Relaxed structures: Pm-3m SrMg(110) on R-3m PtCoO2(01-12)

2 cells of SrMg(110) on 3 of PtCoO2(01-12), with [1-10] along [01-1-1]; the film is strained by +4.2% and +1.1% in the plane and −0.8% along its normal. The learned potential PET-MAD placed the film on the substrate, for up to three pairs of terminations. DFT then relaxed up to 6 Å on each side of the interface, with the rest of the substrate held and the rest of the film rigid, and the same atoms of each slab alone.

The interface (15 Co, 8 Mg, 30 O, 15 Pt and 8 Sr atoms), relaxed in r2SCAN+rVV10:
76
Lattice="0 6.1582 0 -8.4461 0 0 0 0 34.56" pbc="T T F"
O -7.036 2.413 6.745
O -4.221 2.413 6.745
O -1.406 2.413 6.745
Pt -7.037 0.534 7.3
Pt -4.222 0.534 7.3
Pt -1.406 0.534 7.3
Co -8.443 3.49 7.256
Co -5.628 3.49 7.256
Co -2.812 3.49 7.256
O -7.036 4.723 7.712
O -4.221 4.723 7.712
O -1.405 4.723 7.712
O -5.63 3.092 9.06
O -2.815 3.092 9.06
O 0.001 3.092 9.06
Pt -5.632 1.155 9.604
Pt -2.816 1.155 9.604
Pt -0.001 1.155 9.604
Co -7.038 4.237 9.56
Co -4.223 4.237 9.56
Co -1.407 4.237 9.56
O -5.63 5.376 10.098
O -2.815 5.376 10.098
O 0 5.376 10.098
O -7.037 3.728 11.388
O -4.222 3.728 11.388
O -1.407 3.728 11.388
Pt -7.038 1.792 11.91
Pt -4.223 1.792 11.91
Pt -1.408 1.792 11.91
Co -5.631 4.871 11.91
Co -2.815 4.871 11.91
Co 0 4.871 11.91
O -7.036 6.021 12.427
O -4.223 6.02 12.444
O -1.41 6.021 12.427
O -5.627 4.367 13.732
O -2.819 4.366 13.732
O 0 4.372 13.725
Pt -5.619 2.423 14.226
Pt -2.828 2.423 14.226
Pt 0 2.428 14.213
Co -7.032 5.526 14.259
Co -4.223 5.516 14.283
Co -1.414 5.526 14.259
O 0 0.511 14.733
O -5.619 0.513 14.771
O -2.827 0.513 14.771
O -7.041 5.035 16.076
O -4.223 4.987 16.149
O -1.405 5.035 16.076
Pt -7.044 3.078 16.536
Pt -1.402 3.078 16.536
Co 0 0.053 16.627
Pt -4.223 2.996 16.653
Co -5.647 6.146 16.685
Co -2.799 6.146 16.685
O -7.062 1.151 17.121
O -1.384 1.151 17.12
O -4.223 1.089 17.384
Mg -4.223 4.775 18.546
Mg 0.001 4.372 18.565
Sr -6.099 1.676 19.124
Sr -2.346 1.676 19.124
Sr -6.323 4.837 21.829
Sr -2.121 4.837 21.829
Mg 0 1.887 21.936
Mg -4.223 1.888 22.118
Sr -6.335 1.517 24.794
Sr -2.112 1.517 24.794
Mg -8.445 4.596 24.853
Mg -4.222 4.596 24.853
Mg -4.225 1.51 27.621
Mg -0.002 1.51 27.621
Sr -6.336 4.589 27.73
Sr -2.113 4.589 27.73

The strained slab of Pm-3m SrMg(110) alone (8 Mg and 8 Sr atoms), relaxed in r2SCAN+rVV10:
16
Lattice="0 6.1582 0 -8.4461 0 0 0 0 22.4" pbc="T T F"
Sr -6.335 1.712 6.851
Sr -2.112 1.712 6.851
Mg -4.218 4.791 6.994
Mg -0.006 4.791 6.994
Mg -4.223 1.711 9.669
Mg -0.001 1.711 9.669
Sr -6.335 4.79 9.781
Sr -2.112 4.79 9.785
Sr -6.335 1.708 12.666
Sr -2.112 1.708 12.666
Mg -4.222 4.787 12.724
Mg 0.001 4.787 12.724
Mg -4.225 1.701 15.492
Mg -0.002 1.701 15.492
Sr -6.337 4.78 15.602
Sr -2.114 4.78 15.602
